Relaxed surfaces of AuRh6Ir3 (P4/mmm)

Miller indices refer to the conventional cell with roughly a = 2.7 Å, c = 19.3 Å. A slab's termination, or an adsorbate's site, needn't be the most stable one. Unless it was free, the lattice is the bulk crystal's, which may come from another functional.

A (001) slab (1 Au, 3 Ir and 6 Rh atoms), relaxed in RPBE with the first 6 atoms held:
10
Lattice="2.7483 0 0 0 2.7483 0 0 0 31.7861" pbc="T T F"
Rh 1.374 1.374 10.925
Rh 0 0 12.909
Ir 1.374 1.374 14.802
Rh 0 0 16.695
Rh 1.374 1.374 18.679
Ir 0 0 20.586
Rh 1.374 1.374 7.197
Ir 0 0 9.018
Rh 1.374 1.374 22.428
Au 0 0 24.597

A (001) slab with N added as an adsorbate (4 Au, 12 Ir, 1 N and 24 Rh atoms), relaxed in RPBE with the first 32 atoms held:
41
Lattice="5.4966 0 0 0 5.4966 0 0 0 31.7861" pbc="T T F"
Au 0 0 5.939
Au 2.748 0 5.939
Au 0 2.748 5.939
Au 2.748 2.748 5.939
Rh 1.374 1.374 8.108
Rh 4.122 1.374 8.108
Rh 1.374 4.122 8.108
Rh 4.122 4.122 8.108
Ir 0 0 9.95
Ir 2.748 0 9.95
Ir 0 2.748 9.95
Ir 2.748 2.748 9.95
Rh 1.374 1.374 11.857
Rh 4.122 1.374 11.857
Rh 1.374 4.122 11.857
Rh 4.122 4.122 11.857
Rh 0 0 13.841
Rh 2.748 0 13.841
Rh 0 2.748 13.841
Rh 2.748 2.748 13.841
Ir 1.374 1.374 15.734
Ir 4.122 1.374 15.734
Ir 1.374 4.122 15.734
Ir 4.122 4.122 15.734
Rh 0 0 17.627
Rh 2.748 0 17.627
Rh 0 2.748 17.627
Rh 2.748 2.748 17.627
Rh 1.374 1.374 19.611
Rh 4.122 1.374 19.611
Rh 1.374 4.122 19.611
Rh 4.122 4.122 19.611
Ir 0 0 21.428
Ir 2.748 0 21.509
Ir 0 2.748 21.509
Ir 2.748 2.748 21.555
Rh 1.341 1.341 23.405
Rh 4.155 1.341 23.405
Rh 1.341 4.155 23.405
Rh 4.155 4.155 23.405
N 0 0 24.216

A (001) slab with N added as an adsorbate (4 Au, 12 Ir, 1 N and 24 Rh atoms), relaxed in RPBE with the first 32 atoms held:
41
Lattice="5.4966 0 0 0 5.4966 0 0 0 31.7861" pbc="T T F"
Au 0 0 5.939
Au 2.748 0 5.939
Au 0 2.748 5.939
Au 2.748 2.748 5.939
Rh 1.374 1.374 8.108
Rh 4.122 1.374 8.108
Rh 1.374 4.122 8.108
Rh 4.122 4.122 8.108
Ir 0 0 9.95
Ir 2.748 0 9.95
Ir 0 2.748 9.95
Ir 2.748 2.748 9.95
Rh 1.374 1.374 11.857
Rh 4.122 1.374 11.857
Rh 1.374 4.122 11.857
Rh 4.122 4.122 11.857
Rh 0 0 13.841
Rh 2.748 0 13.841
Rh 0 2.748 13.841
Rh 2.748 2.748 13.841
Ir 1.374 1.374 15.734
Ir 4.122 1.374 15.734
Ir 1.374 4.122 15.734
Ir 4.122 4.122 15.734
Rh 0 0 17.627
Rh 2.748 0 17.627
Rh 0 2.748 17.627
Rh 2.748 2.748 17.627
Rh 1.374 1.374 19.611
Rh 4.122 1.374 19.611
Rh 1.374 4.122 19.611
Rh 4.122 4.122 19.611
Ir 2.758 0 21.507
Ir 5.487 0 21.507
Ir 0.028 2.748 21.53
Ir 2.721 2.748 21.53
Rh 4.122 1.388 23.317
Rh 4.122 4.109 23.317
Rh 1.374 1.413 23.505
Rh 1.374 4.083 23.505
N 1.374 0 24.646

A (001) slab with O added as an adsorbate (4 Au, 12 Ir, 1 O and 24 Rh atoms), relaxed in RPBE with the first 32 atoms held:
41
Lattice="5.4966 0 0 0 5.4966 0 0 0 31.7861" pbc="T T F"
Au 0 0 5.939
Au 2.748 0 5.939
Au 0 2.748 5.939
Au 2.748 2.748 5.939
Rh 1.374 1.374 8.108
Rh 4.122 1.374 8.108
Rh 1.374 4.122 8.108
Rh 4.122 4.122 8.108
Ir 0 0 9.95
Ir 2.748 0 9.95
Ir 0 2.748 9.95
Ir 2.748 2.748 9.95
Rh 1.374 1.374 11.857
Rh 4.122 1.374 11.857
Rh 1.374 4.122 11.857
Rh 4.122 4.122 11.857
Rh 0 0 13.841
Rh 2.748 0 13.841
Rh 0 2.748 13.841
Rh 2.748 2.748 13.841
Ir 1.374 1.374 15.734
Ir 4.122 1.374 15.734
Ir 1.374 4.122 15.734
Ir 4.122 4.122 15.734
Rh 0 0 17.627
Rh 2.748 0 17.627
Rh 0 2.748 17.627
Rh 2.748 2.748 17.627
Rh 1.374 1.374 19.611
Rh 4.122 1.374 19.611
Rh 1.374 4.122 19.611
Rh 4.122 4.122 19.611
Ir 0 0 21.44
Ir 2.748 0 21.509
Ir 0 2.748 21.509
Ir 2.748 2.748 21.621
Rh 1.34 1.34 23.375
Rh 4.157 1.34 23.375
Rh 1.34 4.157 23.375
Rh 4.157 4.157 23.375
O 0 0 24.466

A (001) slab with O added as an adsorbate (4 Au, 12 Ir, 1 O and 24 Rh atoms), relaxed in RPBE with the first 32 atoms held:
41
Lattice="5.4966 0 0 0 5.4966 0 0 0 31.7861" pbc="T T F"
Au 0 0 5.939
Au 2.748 0 5.939
Au 0 2.748 5.939
Au 2.748 2.748 5.939
Rh 1.374 1.374 8.108
Rh 4.122 1.374 8.108
Rh 1.374 4.122 8.108
Rh 4.122 4.122 8.108
Ir 0 0 9.95
Ir 2.748 0 9.95
Ir 0 2.748 9.95
Ir 2.748 2.748 9.95
Rh 1.374 1.374 11.857
Rh 4.122 1.374 11.857
Rh 1.374 4.122 11.857
Rh 4.122 4.122 11.857
Rh 0 0 13.841
Rh 2.748 0 13.841
Rh 0 2.748 13.841
Rh 2.748 2.748 13.841
Ir 1.374 1.374 15.734
Ir 4.122 1.374 15.734
Ir 1.374 4.122 15.734
Ir 4.122 4.122 15.734
Rh 0 0 17.627
Rh 2.748 0 17.627
Rh 0 2.748 17.627
Rh 2.748 2.748 17.627
Rh 1.374 1.374 19.611
Rh 4.122 1.374 19.611
Rh 1.374 4.122 19.611
Rh 4.122 4.122 19.611
Ir 2.757 0 21.497
Ir 5.488 0 21.497
Ir 0.031 2.748 21.549
Ir 2.717 2.748 21.549
Rh 4.122 1.384 23.321
Rh 4.122 4.113 23.321
Rh 1.374 1.408 23.445
Rh 1.374 4.088 23.445
O 1.374 0 24.743
